Relaxed surfaces of InRu5Hf4 (R-3m)

Miller indices refer to the conventional cell with roughly a = 4.6 Å, c = 27.9 Å. A slab's termination, or an adsorbate's site, needn't be the most stable one. Unless it was free, the lattice is the bulk crystal's, which may come from another functional.

A (0001) slab (4 Hf, 1 In and 5 Ru atoms), relaxed in r2SCAN with the first 5 atoms held:
10
Lattice="4.5563 0 0 -2.2781 3.9459 0 0 0 23.2857" pbc="T T F"
In 0 0 6.232
Ru 0 2.631 7.322
Hf 2.278 1.315 7.981
Ru 0 0 9.079
Hf 0 2.631 9.952
Ru 2.278 1.315 10.901
Hf 0 0 11.834
Ru 0 2.631 12.743
Hf 2.278 1.315 13.665
Ru 0 0 14.363

A (0001) slab with H2O added as an adsorbate (2 H, 12 Hf, 3 In, 1 O and 15 Ru atoms), relaxed in r2SCAN with the first 15 atoms held:
33
Lattice="0 7.8917 0 -6.8344 3.9459 0 0 0 23.2857" pbc="T T F"
In 0 0 6.232
In -2.278 3.946 6.232
In -4.556 7.892 6.232
Ru -4.556 2.631 7.322
Ru 0 2.631 7.322
Ru -2.278 6.576 7.322
Hf -2.278 1.315 7.981
Hf -4.556 5.261 7.981
Hf 0 5.261 7.981
Ru 0 0 9.079
Ru -2.278 3.946 9.079
Ru -4.556 7.892 9.079
Hf -4.556 2.631 9.952
Hf 0 2.631 9.952
Hf -2.278 6.576 9.952
Ru -2.278 1.315 10.894
Ru -4.556 5.261 10.904
Ru -0.003 5.26 10.889
Hf -6.826 3.949 11.831
Hf -2.285 3.944 11.83
Hf -4.556 7.888 11.831
Ru -6.824 6.575 12.744
Ru -2.293 6.579 12.749
Ru -4.556 10.517 12.75
Hf -2.281 1.32 13.669
Hf -4.54 5.253 13.694
Hf -0.01 5.26 13.657
Ru -2.237 3.902 14.36
Ru -0.061 7.828 14.354
Ru -4.594 8.023 14.376
O -5.119 6.145 15.821
H -6.101 6.166 15.807
H -4.806 5.908 16.704

A (0001) slab with NH3 added as an adsorbate (3 H, 12 Hf, 3 In, 1 N and 15 Ru atoms), relaxed in r2SCAN with the first 15 atoms held:
34
Lattice="0 7.8917 0 -6.8344 3.9459 0 0 0 23.2857" pbc="T T F"
In 0 0 6.232
In -2.278 3.946 6.232
In -4.556 7.892 6.232
Ru -4.556 2.631 7.322
Ru 0 2.631 7.322
Ru -2.278 6.576 7.322
Hf -2.278 1.315 7.981
Hf -4.556 5.261 7.981
Hf 0 5.261 7.981
Ru 0 0 9.079
Ru -2.278 3.946 9.079
Ru -4.556 7.892 9.079
Hf -4.556 2.631 9.952
Hf 0 2.631 9.952
Hf -2.278 6.576 9.952
Ru -2.278 1.316 10.89
Ru -4.556 5.261 10.889
Ru 0.001 5.261 10.89
Hf -6.825 3.951 11.828
Hf -2.287 3.95 11.828
Hf -4.556 7.883 11.829
Ru -4.556 2.645 12.755
Ru -6.821 6.57 12.754
Ru -2.29 6.57 12.753
Hf -2.275 1.314 13.658
Hf -4.555 5.262 13.724
Hf -0.002 5.262 13.657
Ru -2.171 3.885 14.354
Ru -0.103 7.831 14.354
Ru -4.556 8.02 14.355
N -4.552 5.289 16.112
H -4.535 4.345 16.494
H -5.383 5.757 16.469
H -3.736 5.786 16.464

A (0001) slab with NH3 added as an adsorbate (3 H, 12 Hf, 3 In, 1 N and 15 Ru atoms), relaxed in r2SCAN with the first 15 atoms held:
34
Lattice="0 7.8917 0 -6.8344 3.9459 0 0 0 23.2857" pbc="T T F"
In 0 0 6.232
In -2.278 3.946 6.232
In -4.556 7.892 6.232
Ru -4.556 2.631 7.322
Ru 0 2.631 7.322
Ru -2.278 6.576 7.322
Hf -2.278 1.315 7.981
Hf -4.556 5.261 7.981
Hf 0 5.261 7.981
Ru 0 0 9.079
Ru -2.278 3.946 9.079
Ru -4.556 7.892 9.079
Hf -4.556 2.631 9.952
Hf 0 2.631 9.952
Hf -2.278 6.576 9.952
Ru -4.552 5.258 10.896
Ru 0 5.267 10.903
Ru -2.282 9.204 10.896
Hf 0 0.011 11.826
Hf -2.271 3.939 11.834
Hf -4.564 7.885 11.834
Ru 0 2.6 12.72
Ru -4.565 2.638 12.751
Ru -2.27 6.583 12.752
Hf 0 5.281 13.648
Hf -4.552 5.249 13.677
Hf -2.283 9.195 13.676
Ru -0.005 0.151 14.43
Ru -2.192 3.89 14.354
Ru -4.642 7.835 14.353
N -0.031 6.784 16.289
H -0.854 6.19 16.385
H -6.042 10.144 16.422
H -0.052 7.453 17.054

A (0001) slab with NH3 added as an adsorbate (3 H, 12 Hf, 3 In, 1 N and 15 Ru atoms), relaxed in r2SCAN with the first 15 atoms held:
34
Lattice="0 7.8917 0 -6.8344 3.9459 0 0 0 23.2857" pbc="T T F"
In 0 0 6.232
In -2.278 3.946 6.232
In -4.556 7.892 6.232
Ru -4.556 2.631 7.322
Ru 0 2.631 7.322
Ru -2.278 6.576 7.322
Hf -2.278 1.315 7.981
Hf -4.556 5.261 7.981
Hf 0 5.261 7.981
Ru 0 0 9.079
Ru -2.278 3.946 9.079
Ru -4.556 7.892 9.079
Hf -4.556 2.631 9.952
Hf 0 2.631 9.952
Hf -2.278 6.576 9.952
Ru -2.274 1.313 10.902
Ru -4.557 5.266 10.895
Ru -0.005 5.259 10.895
Hf -6.825 3.94 11.826
Hf -2.287 3.94 11.834
Hf -4.556 7.903 11.834
Ru -4.583 2.646 12.729
Ru -6.83 6.567 12.748
Ru -2.268 6.577 12.748
Hf -2.255 1.302 13.656
Hf -4.557 5.269 13.673
Hf -0.008 5.257 13.673
Ru -6.736 3.889 14.408
Ru -2.354 3.916 14.353
Ru -4.568 7.972 14.353
N -1.116 0.644 16.193
H -2.007 1.159 16.229
H -0.448 1.213 16.704
H -1.275 7.673 16.704

A (11-20) slab (16 Hf, 4 In and 20 Ru atoms), relaxed in r2SCAN:
40
Lattice="7.8917 0 0 2.6306 9.285 0 0 0 21.8344" pbc="T T F"
In 0 0 7.26
Hf 2.66 3.733 7.51
Hf 7.862 5.552 7.51
Ru 2.635 1.075 7.584
Hf 5.275 1.758 7.573
Ru 7.974 2.827 7.644
Ru 2.548 6.458 7.644
Hf 5.248 7.527 7.573
Ru 7.887 8.21 7.584
Ru 5.261 4.642 7.657
In 3.946 0 9.784
Ru 6.578 0.979 9.767
Hf 1.319 1.778 9.753
Ru 3.948 2.801 9.77
Hf 6.58 3.7 9.779
Ru 1.315 4.642 9.779
Hf 3.943 5.585 9.779
Ru 6.575 6.484 9.77
Hf 9.204 7.507 9.753
Ru 3.944 8.306 9.767
In 0 0 12.05
Ru 2.632 0.979 12.068
Hf 5.265 1.778 12.081
Ru 7.893 2.801 12.064
Hf 2.634 3.7 12.056
Ru 5.261 4.642 12.055
Hf 7.888 5.585 12.056
Ru 2.629 6.484 12.064
Hf 5.258 7.507 12.081
Ru 7.89 8.306 12.068
Ru 4.029 2.827 14.19
Ru 1.315 4.642 14.177
Ru 6.494 6.458 14.19
Ru 6.581 1.075 14.25
Hf 1.329 1.758 14.261
Hf 6.606 3.733 14.324
Hf 3.916 5.552 14.324
Hf 9.193 7.527 14.261
Ru 3.941 8.21 14.25
In 3.946 0 14.574

A (11-20) slab with H2O added as an adsorbate (2 H, 16 Hf, 4 In, 1 O and 20 Ru atoms), relaxed in r2SCAN with the first 20 atoms held:
43
Lattice="7.8917 0 0 2.6306 9.285 0 0 0 21.8344" pbc="T T F"
In 0 0 6.01
Ru 2.635 1.075 6.334
Hf 5.275 1.758 6.323
Hf 2.66 3.733 6.26
Hf 7.862 5.552 6.26
Hf 5.248 7.527 6.323
Ru 7.887 8.21 6.334
Ru 7.974 2.827 6.394
Ru 5.261 4.642 6.407
Ru 2.548 6.458 6.394
In 3.946 0 8.534
Ru 6.578 0.979 8.517
Hf 1.319 1.778 8.503
Ru 3.948 2.801 8.52
Hf 6.58 3.7 8.529
Ru 1.315 4.642 8.529
Hf 3.943 5.585 8.529
Ru 6.575 6.484 8.52
Hf 9.204 7.507 8.503
Ru 3.944 8.306 8.517
In 0.009 0.012 10.808
Ru 2.633 0.981 10.821
Hf 5.267 1.781 10.823
Ru 7.894 2.803 10.811
Hf 2.621 3.684 10.821
Ru 5.259 4.648 10.797
Hf 7.892 5.586 10.798
Ru 2.631 6.49 10.807
Hf 5.26 7.509 10.823
Ru 7.896 8.306 10.812
Ru 4.058 2.835 12.931
Ru 9.203 4.675 12.925
Ru 6.496 6.461 12.936
Ru 6.582 1.083 12.998
Hf 9.202 7.519 13.007
Ru 3.954 8.214 12.995
Hf 1.306 1.735 13.126
Hf 6.609 3.745 13.054
Hf 3.914 5.551 13.064
In 6.588 9.276 13.277
O 1.724 2.135 15.355
H 1.771 3.109 15.369
H 2.61 1.819 15.591

A (11-20) slab with NH3 added as an adsorbate (3 H, 16 Hf, 4 In, 1 N and 20 Ru atoms), relaxed in r2SCAN with the first 20 atoms held:
44
Lattice="7.8917 0 0 2.6306 9.285 0 0 0 21.8344" pbc="T T F"
In 0 0 6.01
Ru 2.635 1.075 6.334
Hf 5.275 1.758 6.323
Hf 2.66 3.733 6.26
Hf 7.862 5.552 6.26
Hf 5.248 7.527 6.323
Ru 7.887 8.21 6.334
Ru 7.974 2.827 6.394
Ru 5.261 4.642 6.407
Ru 2.548 6.458 6.394
In 3.946 0 8.534
Ru 6.578 0.979 8.517
Hf 1.319 1.778 8.503
Ru 3.948 2.801 8.52
Hf 6.58 3.7 8.529
Ru 1.315 4.642 8.529
Hf 3.943 5.585 8.529
Ru 6.575 6.484 8.52
Hf 9.204 7.507 8.503
Ru 3.944 8.306 8.517
In 0.012 0.016 10.813
Ru 2.637 0.979 10.816
Hf 5.265 1.78 10.821
Ru 7.893 2.806 10.807
Hf 2.62 3.682 10.822
Ru 5.257 4.649 10.797
Hf 7.893 5.586 10.798
Ru 2.629 6.489 10.808
Hf 5.26 7.51 10.822
Ru 7.897 8.304 10.809
Ru 4.053 2.829 12.935
Ru 9.202 4.669 12.929
Ru 6.493 6.465 12.938
Ru 6.579 1.091 12.998
Hf 6.605 3.745 13.043
Hf 9.199 7.525 13.003
Ru 3.957 8.208 12.995
Hf 1.313 1.744 13.149
Hf 3.913 5.551 13.063
In 6.589 9.28 13.278
N 1.527 1.868 15.491
H 2.024 2.721 15.734
H 2.04 1.081 15.874
H 0.61 1.9 15.928
